Relaxed structures: Fm-3m CdF2(110) on Pna21 CdP2(110)

3 cells of CdF2(110) on 1 of CdP2(110), with [001] along [001]; the film is strained by −1.0% and −3.9% in the plane and +2.6% along its normal. The learned potential PET-MAD placed the film on the substrate, for up to three pairs of terminations. DFT then relaxed up to 6 Å on each side of the interface, with the rest of the substrate held and the rest of the film rigid, and the same atoms of each slab alone.

The interface (46 Cd, 60 F and 32 P atoms), relaxed in r2SCAN+rVV10:
138
Lattice="5.1701 0 0 0 11.2949 0 0 0 50.4" pbc="T T F"
P 3.221 9.581 6.842
P 0.976 3.794 6.907
Cd 5.105 5.993 6.882
P 4.309 2.544 7.116
Cd 4.967 0.154 7.366
P 4.224 8.005 7.916
P 1.794 10.247 8.416
P 1.817 4.218 8.902
P 3.459 2.763 9.098
P 0.753 8.547 9.239
Cd 2.494 6.636 9.34
Cd 2.604 0.572 10.216
Cd 0.042 3.711 10.721
P 3.357 6.992 11.745
Cd 0.003 8.829 11.682
P 0.772 1.453 11.804
P 4.375 11.218 12.005
P 4.375 5.267 12.563
P 1.79 7.653 13.14
P 1.79 1.702 13.697
P 3.357 0.171 13.898
Cd 2.588 4.091 14.021
P 0.772 5.928 13.958
Cd 2.588 9.221 14.971
Cd 0.003 1.115 15.476
Cd 0.003 6.245 16.426
P 3.357 4.408 16.489
P 0.772 10.164 16.549
P 4.375 8.634 16.75
P 4.375 2.683 17.307
P 1.79 5.069 17.884
P 1.79 10.413 18.442
P 3.357 8.882 18.642
P 0.772 3.344 18.702
Cd 2.588 1.507 18.765
Cd 2.611 6.635 19.752
Cd 0.019 9.786 20.22
Cd 5.096 3.673 21.123
P 3.315 1.806 21.218
P 0.853 7.588 21.383
P 4.415 6.076 21.545
P 4.322 0.06 22.014
P 1.669 2.442 22.559
P 1.877 7.776 23.288
P 0.732 0.692 23.391
P 3.576 6.355 23.523
Cd 2.61 10.179 23.576
Cd 2.631 4.072 24.162
Cd 0.213 7.88 25.302
F 4.144 9.769 25.274
F 3.832 2.715 25.549
F 1.717 5.485 25.743
Cd 5.154 0.585 25.815
F 1.558 10.162 25.774
F 1.288 2.548 26.032
Cd 5.125 4.308 26.247
F 4.289 6.29 26.445
F 1.133 7.98 27.41
F 3.718 0.524 27.521
Cd 2.51 6.241 27.839
Cd 2.407 9.921 27.769
F 1.09 0.529 27.894
Cd 2.442 2.37 27.909
F 3.734 4.182 27.976
F 3.685 8.199 28.017
F 1.212 4.342 28.108
F 1.147 9.864 29.734
Cd 5.042 0.507 29.812
F 3.72 2.328 29.807
F 3.727 6.156 29.828
F 1.175 6.306 29.791
Cd 4.986 8.079 29.781
F 3.678 10.071 29.805
F 1.146 2.391 29.855
Cd 5.025 4.31 29.875
F 1.127 0.539 31.758
F 3.733 0.539 31.756
Cd 2.431 2.421 31.758
F 1.127 4.304 31.758
F 3.733 4.304 31.756
Cd 2.431 6.186 31.758
F 1.127 8.069 31.758
F 3.733 8.069 31.756
Cd 2.431 9.951 31.758
Cd 5.016 0.538 33.71
F 1.148 2.422 33.708
F 3.712 2.421 33.71
Cd 5.016 4.303 33.71
F 1.148 6.187 33.708
F 3.712 6.186 33.71
Cd 5.016 8.068 33.71
F 1.148 9.952 33.708
F 3.712 9.951 33.71
F 1.127 0.539 35.662
F 3.733 0.539 35.66
Cd 2.431 2.421 35.662
F 1.127 4.304 35.662
F 3.733 4.304 35.66
Cd 2.431 6.186 35.662
F 1.127 8.069 35.662
F 3.733 8.069 35.66
Cd 2.431 9.951 35.662
Cd 5.016 0.538 37.614
F 1.148 2.422 37.612
F 3.712 2.421 37.614
Cd 5.016 4.303 37.614
F 1.148 6.187 37.612
F 3.712 6.186 37.614
Cd 5.016 8.068 37.614
F 1.148 9.952 37.612
F 3.712 9.951 37.614
Cd 2.43 2.419 39.533
Cd 2.43 6.184 39.533
Cd 2.43 9.949 39.533
F 1.122 0.537 39.563
F 3.736 0.536 39.561
F 1.122 4.302 39.563
F 3.736 4.301 39.561
F 1.122 8.067 39.563
F 3.736 8.066 39.561
F 1.133 2.421 41.469
F 3.726 2.42 41.465
F 1.133 6.186 41.469
F 3.726 6.185 41.465
F 1.133 9.951 41.469
F 3.726 9.95 41.465
Cd 5.013 0.538 41.583
Cd 5.013 4.303 41.583
Cd 5.013 8.068 41.583
Cd 2.434 2.422 43.317
Cd 2.434 6.187 43.317
Cd 2.434 9.952 43.317
F 1.176 0.54 43.496
F 3.687 0.538 43.498
F 1.176 4.305 43.496
F 3.687 4.303 43.498
F 1.176 8.07 43.496
F 3.687 8.068 43.498

The strained slab of Fm-3m CdF2(110) alone (30 Cd and 60 F atoms), relaxed in r2SCAN+rVV10:
90
Lattice="5.1701 0 0 0 11.2949 0 0 0 30.72" pbc="T T F"
F 1.087 2.419 6.563
F 3.744 2.42 6.563
F 1.087 6.184 6.562
F 3.744 6.184 6.561
F 1.087 9.948 6.563
F 3.744 9.949 6.563
Cd 5 0.537 6.733
Cd 5 4.302 6.734
Cd 5 8.066 6.733
Cd 2.415 2.42 8.475
Cd 2.415 6.184 8.474
Cd 2.415 9.949 8.475
F 1.125 0.537 8.576
F 3.705 0.537 8.575
F 1.125 4.302 8.576
F 3.705 4.302 8.575
F 1.125 8.067 8.576
F 3.705 8.067 8.575
Cd 4.999 0.535 10.513
F 1.137 2.417 10.478
F 3.692 2.417 10.478
Cd 4.999 4.3 10.513
F 1.136 6.183 10.478
F 3.692 6.183 10.477
Cd 4.999 8.065 10.513
F 1.136 9.948 10.478
F 3.692 9.948 10.478
F 1.111 0.536 12.432
F 3.716 0.536 12.43
Cd 2.414 2.418 12.432
F 1.111 4.301 12.432
F 3.716 4.301 12.43
Cd 2.414 6.183 12.432
F 1.111 8.066 12.432
F 3.716 8.066 12.43
Cd 2.414 9.948 12.432
Cd 4.999 0.535 14.384
F 1.131 2.419 14.382
F 3.696 2.418 14.384
Cd 4.999 4.3 14.384
F 1.131 6.184 14.382
F 3.696 6.183 14.384
Cd 4.999 8.065 14.384
F 1.131 9.949 14.382
F 3.696 9.948 14.384
F 1.111 0.536 16.336
F 3.716 0.536 16.334
Cd 2.414 2.418 16.336
F 1.111 4.301 16.336
F 3.716 4.301 16.334
Cd 2.414 6.183 16.336
F 1.111 8.066 16.336
F 3.716 8.066 16.334
Cd 2.414 9.948 16.336
Cd 4.999 0.535 18.288
F 1.131 2.419 18.286
F 3.696 2.418 18.288
Cd 4.999 4.3 18.288
F 1.131 6.184 18.286
F 3.696 6.183 18.288
Cd 4.999 8.065 18.288
F 1.131 9.949 18.286
F 3.696 9.948 18.288
F 1.105 0.534 20.237
F 3.719 0.533 20.235
Cd 2.413 2.416 20.207
F 1.105 4.299 20.237
F 3.719 4.298 20.235
Cd 2.413 6.181 20.207
F 1.105 8.064 20.237
F 3.719 8.063 20.235
Cd 2.413 9.946 20.207
F 1.116 2.418 22.143
F 3.709 2.417 22.139
F 1.116 6.183 22.143
F 3.709 6.182 22.139
F 1.116 9.948 22.143
F 3.709 9.947 22.139
Cd 4.996 0.535 22.257
Cd 4.996 4.3 22.257
Cd 4.996 8.065 22.257
Cd 2.417 2.419 23.991
Cd 2.417 6.184 23.991
Cd 2.417 9.949 23.991
F 1.159 0.537 24.17
F 3.67 0.535 24.172
F 1.159 4.302 24.17
F 3.67 4.3 24.172
F 1.159 8.067 24.17
F 3.67 8.065 24.172
